Relaxed structures from a DFT study of these cases:
- tetrakis(dimethylamido)hafnium adsorbed on a full inhibitor layer of 1,3-dimethylimidazol-2-ylidene (bound by IMe → C5H7N2* + ½ H2; 3.4 per nm²) on bare W(110)
- the reaction Hf(NMe2)4 → C8H23HfN4* + H* (by C-H scission; Hf(NMe2)4 = tetrakis(dimethylamido)hafnium) at a full inhibitor layer of 1,3-dimethylimidazol-2-ylidene (bound by IMe → C5H7N2* + ½ H2; 3.4 per nm²) on bare W(110)
- the reaction Hf(NMe2)4 → Hf(NMe2)3* + NMe2* (Hf(NMe2)4 = tetrakis(dimethylamido)hafnium) at a full inhibitor layer of 1,3-dimethylimidazol-2-ylidene (bound by IMe → C5H7N2* + ½ H2; 3.4 per nm²) on bare W(110)
- tetrakis(dimethylamido)hafnium adsorbed on a full inhibitor layer of 1,3-dimethylimidazol-2-ylidene (bound by IMe → C5H7N2* + ½ H2; 3.4 per nm²), less one molecule per cell, on bare W(110)
- the reaction Hf(NMe2)4 → C8H23HfN4* + H* (by C-H scission; Hf(NMe2)4 = tetrakis(dimethylamido)hafnium) at a full inhibitor layer of 1,3-dimethylimidazol-2-ylidene (bound by IMe → C5H7N2* + ½ H2; 3.4 per nm²), less one molecule per cell, on bare W(110)
- the reaction Hf(NMe2)4 → Hf(NMe2)3* + NMe2* (Hf(NMe2)4 = tetrakis(dimethylamido)hafnium) at a full inhibitor layer of 1,3-dimethylimidazol-2-ylidene (bound by IMe → C5H7N2* + ½ H2; 3.4 per nm²), less one molecule per cell, on bare W(110)

They can include metastable forms and reference structures, such as a clean host or a free molecule. Learned potentials proposed many of the starting structures, and made any amorphous part.

A slab (C33H59HfN14W84), relaxed in r2SCAN+rVV10 with the first 42 atoms held:
191
Lattice="12.9382 0 0 -5.9863 11.47 0 0 0 30" pbc="T T F"
W 3.862 0.273 6
W 11.586 0.819 6
W 6.373 1.365 6
W 1.159 1.912 6
W 8.883 2.458 6
W 3.669 3.004 6
W -1.545 3.55 6
W 6.179 4.096 6
W 0.965 4.643 6
W 8.69 5.189 6
W 3.476 5.735 6
W -1.738 6.281 6
W 5.986 6.827 6
W 0.772 7.374 6
W 8.497 7.92 6
W 3.283 8.466 6
W -1.931 9.012 6
W 5.793 9.558 6
W 0.579 10.104 6
W -4.635 10.651 6
W 3.09 11.197 6
W 0 0 8.235
W 7.724 0.546 8.235
W 2.51 1.092 8.235
W 10.235 1.639 8.235
W 5.021 2.185 8.235
W -0.193 2.731 8.235
W 7.531 3.277 8.235
W 2.317 3.823 8.235
W 10.042 4.37 8.235
W 4.828 4.916 8.235
W -0.386 5.462 8.235
W 7.338 6.008 8.235
W 2.124 6.554 8.235
W -3.09 7.101 8.235
W 4.635 7.647 8.235
W -0.579 8.193 8.235
W 7.145 8.739 8.235
W 1.931 9.285 8.235
W -3.283 9.832 8.235
W 4.441 10.378 8.235
W -0.772 10.924 8.235
W 1.15 1.919 10.428
W 8.881 2.459 10.446
W 3.466 5.747 10.438
W 5.798 9.564 10.43
W 3.867 0.276 10.472
W 11.587 0.818 10.484
W 6.363 1.359 10.467
W 3.667 3.014 10.474
W -1.555 3.549 10.494
W 6.175 4.096 10.475
W 0.951 4.627 10.481
W 8.68 5.186 10.473
W -1.731 6.29 10.479
W 5.99 6.839 10.476
W 0.763 7.363 10.501
W 8.508 7.917 10.476
W 3.299 8.483 10.47
W -1.932 9.002 10.481
W 0.588 10.09 10.463
W -4.631 10.659 10.473
W 3.088 11.202 10.474
W 0.023 0.02 12.593
W 7.69 0.498 12.568
W 7.522 3.265 12.61
W 2.337 3.851 12.595
W 10.023 4.326 12.584
W 2.148 6.517 12.58
W -3.061 7.101 12.648
W 4.674 7.663 12.597
W -0.81 10.932 12.633
W 2.532 1.148 12.667
W 5.056 2.199 12.742
W -0.197 2.712 12.74
W 4.876 4.959 12.702
W 7.39 6.027 12.72
W -0.526 8.146 12.716
W 7.183 8.789 12.691
W 1.917 9.288 12.701
W -3.232 9.836 12.668
W 4.429 10.361 12.72
W 10.178 1.618 12.765
W -0.424 5.442 12.827
H 7.36 2.627 14.602
C 6.228 2.65 14.627
C 8.421 6.531 14.642
N 0.948 8.719 14.557
C -2.009 10.464 14.588
C 3.229 1.345 14.709
H -3.381 6.554 14.66
H 1.611 6.673 14.742
H -3.01 9.904 14.656
H 9.117 3.834 14.804
C 5.432 4.97 14.787
C 7.611 8.847 14.812
C 9.811 1.291 14.918
C -0.191 2.659 14.939
H 1.948 3.701 14.862
C 4.26 10.299 14.927
H 6.511 11.323 14.93
C -0.715 5.106 15.015
H 4.01 7.209 14.973
H -1.432 7.699 15.105
H 0.488 10.732 15.08
H 6.045 1.757 15.24
H 5.649 7.829 15.227
H 3.448 9.623 15.214
H -1.398 9.818 15.21
N 3.793 0.231 15.311
H -0.986 1.982 15.251
H 0.729 2.239 15.342
H 8.232 5.645 15.254
C 1.516 7.612 15.328
N 5.871 3.827 15.41
N 8.002 7.686 15.426
H 5.153 9.881 15.392
H 1.211 0.191 15.508
C 0.848 9.811 15.545
N 9.983 0.104 15.581
N -0.444 3.91 15.632
H 3.454 4.315 15.578
C 2.65 3.599 15.703
C 4.864 7.212 15.666
H 2.484 7.897 15.739
C -5.703 11.137 15.739
N 3.144 2.243 15.767
N 5.308 5.859 15.829
C 9.297 3.59 15.862
N 7.464 9.721 15.865
N 9.561 2.178 15.954
H 1.829 10.027 15.983
N -1.07 5.91 16.095
C -1.506 7.283 16.114
H 0.894 7.333 16.188
H 10.123 4.177 16.252
H 8.394 3.829 16.426
H 0.2 9.528 16.39
H -2.541 7.352 16.451
C 4.029 0.429 16.648
H 2.08 3.82 16.605
H 4.558 7.621 16.628
H 12.785 0.051 16.662
C 5.998 3.997 16.766
H -0.886 7.847 16.821
C 8.072 7.823 16.791
C 9.87 0.25 16.942
C 3.629 1.697 16.93
C -0.572 3.976 16.997
C 5.64 5.281 17.037
C 7.738 9.108 17.073
C 9.605 1.554 17.18
C -0.967 5.236 17.293
H -1.533 11.133 17.275
H 6.31 3.197 17.416
H 8.325 7 17.438
H -0.418 3.11 17.619
H 4.001 10.889 17.614
H 3.059 8.976 17.742
H 3.668 2.261 17.847
H 5.588 5.825 17.964
H 7.666 9.636 18.009
H 9.449 2.094 18.099
H -1.202 5.721 18.225
H 1.402 10.911 18.244
H 2.678 5.477 18.496
H -2.709 8.84 18.615
C 2.94 8.712 18.803
H 1.819 3.991 18.895
H 3.081 7.626 18.876
H -1.236 9.62 19.188
C 2.262 4.902 19.327
N 1.644 9.099 19.32
C 1.436 10.527 19.274
H 3.761 9.179 19.371
H -3.26 6.571 19.463
C -2.053 8.954 19.491
H 0.504 10.797 19.776
H 2.246 11.062 19.793
Hf 0.491 7.525 19.852
N -1.529 7.678 19.941
H 3.092 4.585 19.98
N 1.274 5.668 20.04
C -2.585 6.768 20.311
H -2.624 9.468 20.279
H 0.051 4.033 20.629
H -2.178 5.809 20.637
C 0.601 4.887 21.058
H -3.201 7.167 21.129
H -0.115 5.513 21.61
H 1.302 4.493 21.807

A slab (C28H52HfN12W84), relaxed in r2SCAN+rVV10 with the first 42 atoms held:
177
Lattice="12.9382 0 0 -5.9863 11.47 0 0 0 30" pbc="T T F"
W 3.862 0.273 6
W 11.586 0.819 6
W 6.373 1.365 6
W 1.159 1.912 6
W 8.883 2.458 6
W 3.669 3.004 6
W -1.545 3.55 6
W 6.179 4.096 6
W 0.965 4.643 6
W 8.69 5.189 6
W 3.476 5.735 6
W -1.738 6.281 6
W 5.986 6.827 6
W 0.772 7.374 6
W 8.497 7.92 6
W 3.283 8.466 6
W -1.931 9.012 6
W 5.793 9.558 6
W 0.579 10.104 6
W -4.635 10.651 6
W 3.09 11.197 6
W 0 0 8.235
W 7.724 0.546 8.235
W 2.51 1.092 8.235
W 10.235 1.639 8.235
W 5.021 2.185 8.235
W -0.193 2.731 8.235
W 7.531 3.277 8.235
W 2.317 3.823 8.235
W 10.042 4.37 8.235
W 4.828 4.916 8.235
W -0.386 5.462 8.235
W 7.338 6.008 8.235
W 2.124 6.554 8.235
W -3.09 7.101 8.235
W 4.635 7.647 8.235
W -0.579 8.193 8.235
W 7.145 8.739 8.235
W 1.931 9.285 8.235
W -3.283 9.832 8.235
W 4.441 10.378 8.235
W -0.772 10.924 8.235
W 1.168 1.92 10.426
W 5.784 9.568 10.443
W 3.873 0.275 10.482
W 11.595 0.83 10.469
W 6.369 1.359 10.491
W 8.886 2.451 10.461
W 3.672 3.007 10.491
W -1.545 3.56 10.481
W 6.175 4.089 10.491
W 0.971 4.633 10.471
W 8.677 5.186 10.481
W 3.469 5.741 10.452
W -1.737 6.284 10.452
W 5.984 6.834 10.489
W 0.759 7.354 10.477
W 8.496 7.925 10.485
W 3.285 8.463 10.467
W -1.934 9.009 10.477
W 0.597 10.097 10.455
W -4.631 10.655 10.486
W 3.091 11.204 10.473
W 7.753 0.502 12.605
W -0.202 2.719 12.637
W 2.302 3.853 12.627
W 10.011 4.356 12.57
W 2.106 6.544 12.605
W 4.635 7.678 12.63
W -0.588 8.124 12.596
W 1.931 9.276 12.621
W 4.454 10.377 12.606
W -5.961 11.463 12.599
W 2.537 1.137 12.696
W 10.269 1.611 12.681
W 7.533 3.246 12.673
W 4.828 4.97 12.728
W 7.379 6.007 12.681
W -3.123 7.098 12.679
W 7.148 8.783 12.737
W -3.213 9.817 12.687
W -0.748 10.893 12.681
W 5.081 2.181 12.757
W -0.42 5.445 12.782
C 11.618 2.41 14.573
C 8.644 6.524 14.634
C -1.876 10.408 14.614
H 10.633 1.839 14.701
C 6.185 2.706 14.668
H 7.326 2.774 14.704
H 7.722 5.842 14.676
H -2.813 9.746 14.684
C 3.14 1.201 14.765
C -1.111 4.911 14.781
C 7.689 8.787 14.821
C 5.177 4.947 14.857
H 2.822 4.005 15.034
H 0.776 0.132 15.108
H -0.657 1.816 15.209
H 9.333 5.923 15.232
H 3.538 7.174 15.246
H 5.214 7.775 15.168
H -1.175 9.826 15.217
H 6.036 1.793 15.26
N -1.522 3.683 15.272
H 6.057 10.996 15.281
N 3.808 0.145 15.352
H 1.257 3.214 15.37
H -0.069 7.366 15.376
N 8.311 7.705 15.404
H 1.74 9.29 15.363
N 5.714 3.842 15.458
H -1.806 7.707 15.456
C 2.281 3.336 15.731
H 4.096 10.029 15.736
C 7.048 11.008 15.746
N 2.95 2.067 15.826
C 4.505 7.169 15.761
H 1.259 10.924 15.836
N -1.258 5.735 15.886
N 4.999 5.824 15.899
C -0.989 7.152 15.929
N 7.552 9.667 15.875
C 1.503 9.927 16.238
H 9.623 0.128 16.384
C -1.904 3.757 16.593
C 4.025 0.351 16.69
H 2.278 3.812 16.711
H 4.392 7.624 16.746
C 8.559 7.913 16.738
H 0.589 9.515 16.694
C 3.784 10.542 16.662
H -5.946 11.468 16.734
C 5.906 4.035 16.803
H 1.794 6.89 16.801
C 3.492 1.567 16.988
C -1.739 5.043 16.978
H -0.88 7.454 16.973
C 8.097 9.156 17.033
H 10.688 2.891 17.132
C 5.451 5.283 17.088
N 2.583 9.954 17.201
H -1.449 11.1 17.304
H 6.334 3.276 17.435
H 9.023 7.165 17.356
H 4.599 10.479 17.389
H 0.923 5.651 17.718
C 1.783 6.337 17.743
H 2.692 5.714 17.773
H 3.472 2.123 17.91
H -1.908 5.526 17.927
H 5.405 5.828 18.016
H -4.832 9.715 17.954
N 1.72 7.233 18.875
Hf 2.032 9.245 19.01
H 5.568 0.616 19.123
H 4.714 8.317 19.136
H 7.318 0.533 19.35
H -1.768 10.002 19.518
C 6.361 0.154 19.731
N 0.339 10.176 19.68
H 5.627 9.633 19.882
C 4.796 8.929 20.044
C 1.657 6.5 20.125
H -0.919 8.554 20.086
C -0.926 9.645 20.134
H 2.517 5.823 20.249
H 0.747 5.885 20.19
N 3.55 9.617 20.313
H 6.244 0.531 20.759
H 5.088 8.258 20.867
H 1.653 7.185 20.982
H -1.144 9.938 21.173
H 4.407 11.186 21.442
C 3.617 10.422 21.509
H 2.668 10.935 21.678
H 3.833 9.814 22.402

A slab (C28H52HfN12W84), relaxed in r2SCAN+rVV10 with the first 42 atoms held:
177
Lattice="12.9382 0 0 -5.9863 11.47 0 0 0 30" pbc="T T F"
W 3.862 0.273 6
W 11.586 0.819 6
W 6.373 1.365 6
W 1.159 1.912 6
W 8.883 2.458 6
W 3.669 3.004 6
W -1.545 3.55 6
W 6.179 4.096 6
W 0.965 4.643 6
W 8.69 5.189 6
W 3.476 5.735 6
W -1.738 6.281 6
W 5.986 6.827 6
W 0.772 7.374 6
W 8.497 7.92 6
W 3.283 8.466 6
W -1.931 9.012 6
W 5.793 9.558 6
W 0.579 10.104 6
W -4.635 10.651 6
W 3.09 11.197 6
W 0 0 8.235
W 7.724 0.546 8.235
W 2.51 1.092 8.235
W 10.235 1.639 8.235
W 5.021 2.185 8.235
W -0.193 2.731 8.235
W 7.531 3.277 8.235
W 2.317 3.823 8.235
W 10.042 4.37 8.235
W 4.828 4.916 8.235
W -0.386 5.462 8.235
W 7.338 6.008 8.235
W 2.124 6.554 8.235
W -3.09 7.101 8.235
W 4.635 7.647 8.235
W -0.579 8.193 8.235
W 7.145 8.739 8.235
W 1.931 9.285 8.235
W -3.283 9.832 8.235
W 4.441 10.378 8.235
W -0.772 10.924 8.235
W 1.168 1.92 10.428
W 3.467 5.741 10.448
W 5.788 9.567 10.444
W 3.873 0.278 10.483
W 11.596 0.83 10.468
W 6.369 1.36 10.488
W 8.887 2.452 10.459
W 3.672 3.008 10.492
W -1.544 3.559 10.48
W 6.174 4.091 10.492
W 0.969 4.634 10.472
W 8.673 5.183 10.485
W -1.741 6.283 10.457
W 5.981 6.833 10.489
W 0.759 7.355 10.476
W 8.492 7.918 10.488
W 3.285 8.464 10.466
W -1.935 9.012 10.476
W 0.596 10.099 10.452
W -4.629 10.656 10.487
W 3.093 11.204 10.47
W 7.755 0.499 12.601
W -0.202 2.723 12.64
W 2.303 3.857 12.626
W 10.015 4.357 12.57
W 2.111 6.546 12.603
W -3.103 7.11 12.648
W 4.638 7.677 12.623
W -0.583 8.135 12.597
W 1.929 9.276 12.622
W 4.456 10.378 12.604
W -5.959 11.464 12.599
W 2.538 1.137 12.699
W 10.272 1.607 12.677
W 7.543 3.251 12.664
W 4.838 4.973 12.728
W 7.377 6.016 12.74
W 7.148 8.791 12.743
W -3.21 9.823 12.688
W -0.744 10.895 12.679
W 5.085 2.184 12.754
W -0.419 5.449 12.784
C 11.59 2.428 14.566
C -1.867 10.423 14.61
H 10.638 1.811 14.71
C 6.224 2.712 14.653
H 7.367 2.745 14.683
C 8.444 6.493 14.663
H -3.361 6.617 14.657
H -2.819 9.773 14.681
C 3.167 1.222 14.759
C -1.154 4.928 14.776
C 5.252 4.969 14.845
C 7.495 8.747 14.872
H 2.878 4.019 14.992
H 5.176 7.768 15.097
H 0.801 0.084 15.228
H 6.055 1.803 15.246
H -0.645 1.879 15.202
N -1.609 3.703 15.24
H -1.178 9.83 15.216
H 6.034 11.082 15.225
N 3.834 0.165 15.346
H 8.355 5.575 15.259
H -0.127 7.348 15.338
H 1.773 9.269 15.322
H 1.305 3.267 15.392
N 5.786 3.86 15.442
H 3.525 7.154 15.365
N 7.968 7.611 15.47
C 2.342 3.374 15.718
H -1.819 7.78 15.652
N 2.994 2.096 15.817
C 4.54 7.171 15.774
H 4.145 9.953 15.787
H 1.314 10.909 15.805
C 6.974 11.005 15.783
N -1.338 5.748 15.88
N 5.07 5.838 15.894
N 7.351 9.622 15.92
C -0.991 7.147 15.981
C 1.527 9.901 16.198
H 9.683 0.049 16.446
C 10.874 3.78 16.539
H 0.59 9.502 16.619
C 4.064 0.377 16.681
H 2.383 3.87 16.687
C 3.81 10.454 16.71
C 5.963 4.039 16.791
H 4.535 7.649 16.755
C 8.146 7.78 16.822
H 6.853 11.446 16.773
C -1.897 5.061 16.937
H 1.868 6.667 16.856
C 3.543 1.598 16.976
H -0.739 7.37 17.022
H 10.482 2.919 17.052
C 5.505 5.285 17.082
C 7.752 9.047 17.111
N 2.578 9.887 17.194
H -1.405 11.127 17.294
H 6.385 3.273 17.42
H 8.51 6.988 17.453
H 4.593 10.356 17.467
H 0.811 5.533 17.709
C 1.665 6.218 17.83
H 3.532 2.158 17.896
H -2.115 5.546 17.874
H 5.459 5.826 18.011
H 7.715 9.585 18.044
H 2.537 5.601 18.105
N 1.404 7.233 18.823
H 5.676 0.875 18.945
H 7.424 0.625 18.995
Hf 1.869 9.214 18.953
C 6.484 0.377 19.503
N 0.316 10.41 19.568
H -1.805 10.457 19.606
H 4.138 7.48 19.688
H 0.057 6.126 20.037
H 5.421 8.668 19.974
C 1.02 6.657 20.097
H -1.064 8.966 20.204
N 3.44 9.384 20.233
C -0.948 10.052 20.17
C 4.43 8.329 20.315
H 6.516 0.833 20.505
H 1.768 5.94 20.469
H 4.74 10.962 20.779
H 0.911 7.436 20.865
H 3.013 11.284 21.014
C 3.781 10.508 21.074
H -1.036 10.432 21.199
H 4.548 7.958 21.345
H 3.874 10.214 22.131

A slab (C28H52HfN12W84), relaxed in r2SCAN+rVV10 with the first 42 atoms held:
177
Lattice="12.9382 0 0 -5.9863 11.47 0 0 0 30" pbc="T T F"
W 3.862 0.273 6
W 11.586 0.819 6
W 6.373 1.365 6
W 1.159 1.912 6
W 8.883 2.458 6
W 3.669 3.004 6
W -1.545 3.55 6
W 6.179 4.096 6
W 0.965 4.643 6
W 8.69 5.189 6
W 3.476 5.735 6
W -1.738 6.281 6
W 5.986 6.827 6
W 0.772 7.374 6
W 8.497 7.92 6
W 3.283 8.466 6
W -1.931 9.012 6
W 5.793 9.558 6
W 0.579 10.104 6
W -4.635 10.651 6
W 3.09 11.197 6
W 0 0 8.235
W 7.724 0.546 8.235
W 2.51 1.092 8.235
W 10.235 1.639 8.235
W 5.021 2.185 8.235
W -0.193 2.731 8.235
W 7.531 3.277 8.235
W 2.317 3.823 8.235
W 10.042 4.37 8.235
W 4.828 4.916 8.235
W -0.386 5.462 8.235
W 7.338 6.008 8.235
W 2.124 6.554 8.235
W -3.09 7.101 8.235
W 4.635 7.647 8.235
W -0.579 8.193 8.235
W 7.145 8.739 8.235
W 1.931 9.285 8.235
W -3.283 9.832 8.235
W 4.441 10.378 8.235
W -0.772 10.924 8.235
W 1.17 1.915 10.427
W 3.466 5.74 10.442
W -1.733 6.281 10.45
W 5.781 9.574 10.449
W 3.873 0.276 10.482
W 11.589 0.819 10.48
W 6.371 1.366 10.484
W 8.89 2.45 10.452
W 3.674 3.007 10.489
W -1.544 3.561 10.478
W 6.177 4.098 10.486
W 0.972 4.628 10.468
W 8.683 5.189 10.477
W 5.986 6.834 10.484
W 0.761 7.365 10.48
W 8.497 7.925 10.481
W 3.291 8.47 10.47
W -1.935 9.01 10.478
W 0.586 10.098 10.451
W -4.634 10.655 10.489
W 3.084 11.19 10.492
W 7.737 0.558 12.597
W -0.209 2.719 12.633
W 2.302 3.848 12.63
W 10.011 4.347 12.57
W 2.119 6.526 12.593
W 4.653 7.658 12.586
W -0.578 8.114 12.595
W -5.976 11.465 12.608
W 2.529 1.136 12.694
W 10.272 1.635 12.676
W 5.08 2.186 12.696
W 7.524 3.269 12.676
W 4.828 4.961 12.729
W 7.379 6.011 12.683
W -3.114 7.1 12.668
W 7.151 8.778 12.719
W 1.985 9.256 12.733
W -3.224 9.811 12.69
W 4.415 10.4 12.694
W -0.792 10.918 12.683
W -0.405 5.454 12.769
H 0.296 9.453 13.658
C 11.654 2.436 14.588
C 6.37 2.79 14.625
C 8.688 6.543 14.624
C -1.893 10.446 14.64
H 7.083 0.255 14.674
H 10.659 1.881 14.702
H 7.761 5.88 14.677
H -2.798 9.75 14.703
H 3.985 10.113 14.745
C 3.051 1.198 14.787
H 5.51 2.066 14.763
C -1.094 4.94 14.769
C 5.43 5.048 14.81
C 7.768 8.826 14.786
C 2.9 9.687 14.756
H 0.795 0.151 14.95
H 3.981 7.164 15.004
H 7.18 2.293 15.149
H 1.315 3.252 15.098
H 3.06 8.662 15.096
H -0.635 1.832 15.23
H 2.884 4.089 15.224
H 9.371 5.938 15.224
H -1.17 9.896 15.249
N -1.469 3.712 15.286
H -0.092 7.432 15.321
H 6.105 11.019 15.343
N 3.741 0.166 15.377
H 8.611 0.893 15.438
N 6.072 3.979 15.381
H -1.834 7.728 15.382
N 8.381 7.741 15.38
H 5.521 7.99 15.366
C 7.759 0.212 15.588
C 2.219 3.352 15.709
C 4.796 7.257 15.738
C 7.142 11.055 15.69
N 2.868 2.077 15.832
N 7.674 9.729 15.827
N 2.169 10.341 15.825
N -1.243 5.78 15.862
N 5.367 5.95 15.852
H 1.884 6.676 15.931
C -1.01 7.204 15.872
H 7.124 0.592 16.398
H 0.254 0.101 16.65
C -1.819 3.797 16.615
C 4.018 0.412 16.697
H 1.945 3.713 16.699
C 6.419 4.215 16.687
H 4.391 7.576 16.702
C 8.665 7.973 16.702
H -0.909 7.534 16.908
H 4.621 10.787 16.93
C 3.477 1.627 16.984
C -1.677 5.093 16.977
C 5.982 5.466 16.984
C 1.915 6.371 16.982
C -4.702 9.232 16.983
H 1.07 5.687 17.147
H 2.838 5.789 17.133
H 10.81 2.932 17.176
H 6.938 3.483 17.283
H 9.132 7.229 17.325
H -1.395 11.19 17.292
Hf 1.976 9.522 17.669
H 3.483 2.209 17.889
H -1.833 5.585 17.922
H 6.056 6.052 17.884
N 1.852 7.498 17.878
H -4.653 9.81 17.889
C 4.782 10.747 18.009
H 5.675 10.128 18.193
H 11.011 0.299 18.349
N 3.612 10.225 18.676
H 7.359 0.726 18.834
N 0.436 10.315 18.774
H 5.597 0.794 19.001
H -0.653 8.546 19.065
H -1.624 10.021 19.198
C 6.494 0.209 19.259
C 1.902 7.058 19.26
C -0.636 9.582 19.413
H 1.059 6.393 19.503
H 2.83 6.509 19.486
H 1.848 7.908 19.95
C 3.778 10.21 20.111
H 6.598 0.242 20.355
H 4.592 9.542 20.432
H -0.528 9.569 20.509
H 4.016 11.214 20.496
H 2.86 9.884 20.607

A slab (C28H52HfN12W84), relaxed in r2SCAN+rVV10 with the first 42 atoms held:
177
Lattice="12.9382 0 0 -5.9863 11.47 0 0 0 30" pbc="T T F"
W 3.862 0.273 6
W 11.586 0.819 6
W 6.373 1.365 6
W 1.159 1.912 6
W 8.883 2.458 6
W 3.669 3.004 6
W -1.545 3.55 6
W 6.179 4.096 6
W 0.965 4.643 6
W 8.69 5.189 6
W 3.476 5.735 6
W -1.738 6.281 6
W 5.986 6.827 6
W 0.772 7.374 6
W 8.497 7.92 6
W 3.283 8.466 6
W -1.931 9.012 6
W 5.793 9.558 6
W 0.579 10.104 6
W -4.635 10.651 6
W 3.09 11.197 6
W 0 0 8.235
W 7.724 0.546 8.235
W 2.51 1.092 8.235
W 10.235 1.639 8.235
W 5.021 2.185 8.235
W -0.193 2.731 8.235
W 7.531 3.277 8.235
W 2.317 3.823 8.235
W 10.042 4.37 8.235
W 4.828 4.916 8.235
W -0.386 5.462 8.235
W 7.338 6.008 8.235
W 2.124 6.554 8.235
W -3.09 7.101 8.235
W 4.635 7.647 8.235
W -0.579 8.193 8.235
W 7.145 8.739 8.235
W 1.931 9.285 8.235
W -3.283 9.832 8.235
W 4.441 10.378 8.235
W -0.772 10.924 8.235
W 1.169 1.918 10.424
W 3.466 5.74 10.441
W 5.788 9.573 10.449
W 3.872 0.278 10.479
W 11.587 0.82 10.478
W 6.368 1.363 10.481
W 8.884 2.45 10.456
W 3.671 3.006 10.489
W -1.543 3.562 10.474
W 6.172 4.094 10.488
W 0.969 4.633 10.469
W 8.678 5.187 10.481
W -1.737 6.284 10.454
W 5.986 6.832 10.485
W 0.762 7.367 10.482
W 8.496 7.92 10.484
W 3.292 8.471 10.469
W -1.936 9.011 10.477
W 0.587 10.1 10.451
W -4.632 10.656 10.489
W 3.088 11.189 10.488
W 7.738 0.558 12.592
W -0.206 2.724 12.632
W 2.302 3.856 12.627
W 10.019 4.352 12.564
W 2.127 6.53 12.596
W -3.09 7.113 12.642
W 4.658 7.654 12.58
W -0.569 8.122 12.603
W -5.975 11.463 12.603
W 2.529 1.137 12.692
W 10.283 1.631 12.672
W 5.067 2.203 12.73
W 7.545 3.274 12.652
W 4.841 4.971 12.733
W 7.383 6.024 12.738
W 7.154 8.785 12.729
W 1.991 9.261 12.731
W -3.217 9.821 12.691
W 4.418 10.403 12.696
W -0.781 10.928 12.673
W -0.41 5.458 12.779
H 0.307 9.449 13.666
H 7.125 0.286 14.64
C 11.653 2.443 14.582
C 6.202 2.743 14.618
C 8.478 6.498 14.646
H -3.324 6.569 14.634
C -1.874 10.47 14.628
H 10.681 1.854 14.705
H 7.336 2.681 14.668
C 2.952 9.733 14.729
H -2.81 9.802 14.696
H 4.054 10.13 14.709
C 3.099 1.235 14.769
C -1.118 4.948 14.785
C 5.367 5.033 14.834
H 0.68 0.047 14.948
C 7.573 8.774 14.851
H 5.33 7.842 15.049
H 1.357 3.267 15.062
H 3.096 8.707 15.076
H -0.61 1.862 15.219
H 5.916 1.852 15.186
H 8.359 5.587 15.248
H -1.171 9.899 15.242
N -1.511 3.715 15.275
H 2.899 4.135 15.255
H -0.207 7.434 15.28
N 3.8 0.206 15.357
H 8.658 0.974 15.352
N 5.862 3.904 15.42
H 3.733 7.138 15.409
N 8.052 7.64 15.449
C 7.826 0.278 15.538
H 5.993 11.1 15.562
C 2.24 3.376 15.706
H -1.902 7.784 15.662
N 2.911 2.111 15.819
C 4.756 7.237 15.771
N 2.251 10.418 15.795
C 7.063 11.034 15.77
N -1.311 5.777 15.883
N 5.309 5.921 15.879
N 7.488 9.666 15.893
H 1.811 6.549 16.019
C -1.032 7.193 15.958
H 7.208 0.668 16.354
C -1.93 3.788 16.585
H 0.356 0.096 16.691
C 4.068 0.448 16.68
H 1.922 3.707 16.694
H 4.773 7.732 16.744
C 6.123 4.08 16.754
C 8.3 7.829 16.787
C 3.514 1.657 16.97
C -1.807 5.081 16.965
H -0.745 7.441 16.983
H 10.668 2.919 17.122
C 5.765 5.356 17.052
C 1.877 6.341 17.092
C 7.941 9.106 17.074
H 2.78 5.737 17.267
H -1.337 11.232 17.275
H 6.529 3.293 17.368
H 1.01 5.715 17.353
H 8.692 7.044 17.411
H 9.953 0.459 17.471
Hf 2.158 9.55 17.629
H 3.513 2.235 17.879
H -2.016 5.565 17.904
N 1.898 7.55 17.877
H 5.791 5.91 17.975
H -4.979 9.661 17.996
H 5.533 11.403 18.095
C 4.456 11.435 18.318
N 3.919 10.106 18.518
H 7.696 0.845 18.668
N 0.667 10.485 18.694
H 5.95 1.005 18.899
H -0.566 8.82 19.034
C 6.826 0.381 19.142
H 10.318 0.605 19.207
H 5.736 9.285 19.208
H -1.379 10.376 19.242
C 1.825 7.247 19.296
C -0.426 9.843 19.391
C 4.68 9.38 19.508
H 2.652 6.597 19.621
H 0.884 6.737 19.555
H 4.289 8.369 19.64
H 1.871 8.161 19.903
H 6.977 0.441 20.231
H -0.257 9.802 20.479
H 4.667 9.876 20.492
